Relaxed structures: GaN/Al0.625Ga0.375N on GaN(10−10)

Each layer is strained to the substrate's lattice, and an alloy is one quasirandom cell.

A superlattice of the two layers (Al20Ga44N64), relaxed in r2SCAN:
128
Lattice="10.362 0 0 0 6.364 0 0 0 21.7385" pbc="T T T"
N 0.673 1.591 0.882
Ga 3.876 1.591 0.923
N 5.839 1.591 0.925
Ga 9.08 1.591 0.918
N 0.673 4.773 0.882
Ga 3.876 4.773 0.923
N 5.839 4.773 0.925
Ga 9.08 4.773 0.918
Ga 1.298 0 1.823
N 3.251 0 1.848
Ga 6.477 0 1.844
N 8.433 0 1.834
Ga 1.298 3.182 1.823
N 3.251 3.182 1.848
Ga 6.477 3.182 1.844
N 8.433 3.182 1.834
N 0.66 0 3.665
Ga 3.889 0 3.681
N 5.843 0 3.681
Ga 9.07 0 3.673
N 0.66 3.182 3.665
Ga 3.889 3.182 3.681
N 5.843 3.182 3.681
Ga 9.07 3.182 3.673
Ga 1.299 1.591 4.589
N 3.251 1.591 4.6
Ga 6.48 1.591 4.599
N 8.432 1.591 4.593
Ga 1.299 4.773 4.589
N 3.251 4.773 4.6
Ga 6.48 4.773 4.599
N 8.432 4.773 4.593
N 0.661 1.591 6.43
Ga 3.889 1.591 6.437
N 5.842 1.591 6.436
Ga 9.071 1.591 6.43
N 0.661 4.773 6.43
Ga 3.889 4.773 6.437
N 5.842 4.773 6.436
Ga 9.071 4.773 6.43
N 8.434 0 7.349
N 8.434 3.182 7.349
Ga 1.3 0 7.353
N 3.251 0 7.356
Ga 6.481 0 7.353
Ga 1.3 3.182 7.353
N 3.251 3.182 7.356
Ga 6.481 3.182 7.353
N 0.666 0 9.195
Ga 3.888 0 9.194
N 5.842 0 9.189
Ga 9.073 0 9.185
N 0.666 3.182 9.195
Ga 3.888 3.182 9.194
N 5.842 3.182 9.189
Ga 9.073 3.182 9.185
Ga 1.31 1.591 10.119
N 3.271 1.591 10.129
Ga 6.47 1.591 10.112
N 8.429 1.591 10.099
Ga 1.31 4.773 10.119
N 3.271 4.773 10.129
Ga 6.47 4.773 10.112
N 8.429 4.773 10.099
Al 3.876 1.591 11.914
Ga 9.065 1.591 11.934
Al 3.876 4.773 11.914
Ga 9.065 4.773 11.934
N 0.682 1.591 11.974
N 5.803 1.591 11.96
N 0.682 4.773 11.974
N 5.803 4.773 11.96
N 3.218 0 12.74
N 3.218 3.182 12.74
Al 1.298 0 12.818
Al 6.453 0 12.793
N 8.372 0 12.836
Al 1.298 3.182 12.818
Al 6.453 3.182 12.793
N 8.372 3.182 12.836
N 0.648 0 14.607
Ga 3.86 0 14.592
N 5.829 0 14.568
Al 9.077 0 14.591
N 0.648 3.182 14.607
Ga 3.86 3.182 14.592
N 5.829 3.182 14.568
Al 9.077 3.182 14.591
N 8.469 1.591 15.436
N 8.469 4.773 15.436
Al 1.267 1.591 15.484
N 3.186 1.591 15.505
Ga 6.482 1.591 15.481
Al 1.267 4.773 15.484
N 3.186 4.773 15.505
Ga 6.482 4.773 15.481
N 0.692 1.591 17.294
Al 3.858 1.591 17.271
N 5.795 1.591 17.318
Ga 9.069 1.591 17.29
N 0.692 4.773 17.294
Al 3.858 4.773 17.271
N 5.795 4.773 17.318
Ga 9.069 4.773 17.29
N 3.216 0 18.104
N 3.216 3.182 18.104
Al 1.294 0 18.16
Al 6.445 0 18.153
N 8.369 0 18.192
Al 1.294 3.182 18.16
Al 6.445 3.182 18.153
N 8.369 3.182 18.192
Ga 3.863 0 19.949
N 5.831 0 19.929
Al 9.074 0 19.949
Ga 3.863 3.182 19.949
N 5.831 3.182 19.929
Al 9.074 3.182 19.949
N 0.642 0 19.95
N 0.642 3.182 19.95
Al 1.258 1.591 20.825
N 3.169 1.591 20.844
Ga 6.495 1.591 20.837
N 8.475 1.591 20.798
Al 1.258 4.773 20.825
N 3.169 4.773 20.844
Ga 6.495 4.773 20.837
N 8.475 4.773 20.798
